Relaxed crystal structures

Rb3AgPb4 (Pmmn), relaxed in r2SCAN:
{"group": "Pmmn", "origin": 2, "cell": {"a": 7.215, "b": 13.398, "c": 6.932}, "sites": [["Rb", "2a", 0.25, 0.25, 0.0529], ["Rb", "4e", 0.25, 0.0025, 0.672], ["Ag", "2b", 0.25, 0.75, 0.8136], ["Pb", "4e", 0.25, 0.6292, 0.1667], ["Pb", "4f", 0.5223, 0.25, 0.5393]]}

CsHgTe (Immm), relaxed in r2SCAN:
{"group": "Immm", "cell": {"a": 4.688, "b": 10.143, "c": 10.616}, "sites": [["Cs", "4g", 0, 0.2194, 0], ["Hg", "4i", 0, 0, 0.371], ["Te", "4j", 0.5, 0, 0.216]]}

CsHgTe (C2/m), relaxed in r2SCAN:
{"group": "C2/m", "cell": {"a": 20.051, "b": 6.423, "c": 4.616, "beta": 91.71}, "sites": [["Cs", "4i", 0.6794, 0, -0.0039], ["Hg", "4i", 0.0564, 0, 0.8601], ["Te", "4i", 0.1564, 0, 0.4848]]}

Zr3Pd (Cmcm), relaxed in r2SCAN:
{"group": "Cmcm", "cell": {"a": 3.274, "b": 10.893, "c": 9.506}, "sites": [["Zr", "4c", 0, 0.0717, 0.25], ["Zr", "8f", 0, 0.3687, 0.0428], ["Pd", "4c", 0, 0.7774, 0.25]]}

Ge2Te3 (P-3), relaxed in r2SCAN:
{"group": "P-3", "cell": {"a": 15.646, "c": 7.598}, "sites": [["Ge", "6g", 0.2336, 0.4057, 0.0855], ["Ge", "6g", 0.0853, 0.2651, 0.9627], ["Ge", "2d", "1/3", "2/3", 0.2265], ["Ge", "2d", "1/3", "2/3", 0.907], ["Te", "6g", -0.0202, 0.1615, 0.2257], ["Te", "6g", -0.0055, 0.3192, 0.7453], ["Te", "6g", 0.1881, 0.4976, 0.3184], ["Te", "6g", 0.3365, 0.5094, 0.8175]]}

Ge2Te3 (P-31m), relaxed in r2SCANh:
{"group": "P-31m", "cell": {"a": 6.94, "c": 7.353}, "sites": [["Ge", "2c", "1/3", "2/3", 0], ["Ge", "2e", 0, 0, 0.1641], ["Te", "6k", 0.3571, 0, 0.2573]]}

Ge2Te3 (P-3), relaxed in r2SCANh:
{"group": "P-3", "cell": {"a": 15.615, "c": 7.656}, "sites": [["Ge", "6g", 0.2359, 0.4055, 0.0887], ["Ge", "6g", 0.0873, 0.2661, 0.9648], ["Ge", "2d", "1/3", "2/3", 0.232], ["Ge", "2d", "1/3", "2/3", 0.9161], ["Te", "6g", -0.0198, 0.162, 0.2225], ["Te", "6g", -0.0017, 0.3217, 0.749], ["Te", "6g", 0.1917, 0.496, 0.3238], ["Te", "6g", 0.3399, 0.5115, 0.8271]]}
